Relaxed structures: Fm-3m Al(110) on F-43m NdPdBi(110)

3 cells of Al(110) on 1 of NdPdBi(110), with [1-1-2] along [1-10]; the film is strained by −1.4% and −1.4% in the plane and +1.5% along its normal. The learned potential PET-MAD placed the film on the substrate, for up to three pairs of terminations. DFT then relaxed up to 6 Å on each side of the interface, with the rest of the substrate held and the rest of the film rigid, and the same atoms of each slab alone.

The interface (Al27Bi10Nd10Pd10), relaxed in r2SCAN+rVV10:
57
Lattice="4.8059 0 0 0 6.7966 0 0 0 50.4" pbc="T T F"
Bi 2.405 0.019 7.413
Nd 2.404 3.409 7.494
Pd 0.005 5.11 7.691
Pd 2.402 1.71 9.905
Bi 4.804 3.364 9.929
Nd 0 6.788 9.874
Bi 2.403 0 12.355
Nd 2.403 3.398 12.355
Pd 0 5.097 12.355
Nd 0 0 14.758
Pd 2.403 1.699 14.758
Bi 0 3.398 14.758
Bi 2.403 0 17.161
Nd 2.403 3.398 17.161
Pd 0 5.097 17.161
Nd 0 0 19.564
Pd 2.403 1.699 19.564
Bi 0 3.398 19.564
Bi 2.403 0 21.967
Nd 2.403 3.398 21.967
Pd 0 5.097 21.967
Nd 0 0 24.37
Pd 2.403 1.699 24.37
Bi 0 3.398 24.37
Pd 0.006 5.123 26.693
Nd 2.373 3.306 26.823
Bi 2.424 6.768 26.81
Bi 4.707 3.513 29.041
Nd 0.119 0.135 29.245
Pd 2.15 2.439 30.536
Al 2.656 0.119 31.511
Al 1.181 4.655 31.514
Al 4.44 2.316 31.657
Al 0.296 0.052 32.905
Al 3.575 4.617 32.921
Al 1.98 2.372 33.057
Al 2.737 0.09 34.385
Al 4.372 2.349 34.438
Al 1.173 4.64 34.419
Al 0.353 0.096 35.847
Al 3.576 4.63 35.834
Al 1.966 2.353 35.885
Al 2.767 0.096 37.308
Al 4.369 2.362 37.308
Al 1.165 4.627 37.308
Al 0.364 0.096 38.761
Al 1.966 2.361 38.761
Al 3.568 4.627 38.761
Al 2.768 0.094 40.155
Al 4.37 2.36 40.155
Al 1.166 4.625 40.155
Al 0.362 0.089 41.629
Al 1.964 2.355 41.629
Al 3.566 4.62 41.629
Al 2.763 0.09 42.984
Al 4.365 2.355 42.984
Al 1.161 4.621 42.984

The strained slab of Fm-3m Al(110) alone (Al27), relaxed in r2SCAN+rVV10:
27
Lattice="4.8059 0 0 0 6.7966 0 0 0 25.6" pbc="T T F"
Al 2.767 0.099 7.08
Al 4.369 2.364 7.079
Al 1.165 4.63 7.08
Al 0.364 0.099 8.442
Al 1.966 2.364 8.441
Al 3.568 4.63 8.441
Al 2.767 0.099 9.908
Al 4.369 2.365 9.908
Al 1.165 4.63 9.909
Al 0.364 0.1 11.321
Al 1.967 2.366 11.321
Al 3.569 4.631 11.321
Al 2.768 0.101 12.794
Al 4.37 2.367 12.794
Al 1.166 4.633 12.794
Al 0.365 0.101 14.247
Al 1.967 2.367 14.247
Al 3.569 4.632 14.247
Al 2.769 0.1 15.64
Al 4.371 2.365 15.64
Al 1.167 4.63 15.64
Al 0.363 0.095 17.115
Al 1.965 2.36 17.115
Al 3.567 4.626 17.115
Al 2.764 0.095 18.469
Al 4.366 2.361 18.469
Al 1.162 4.626 18.469
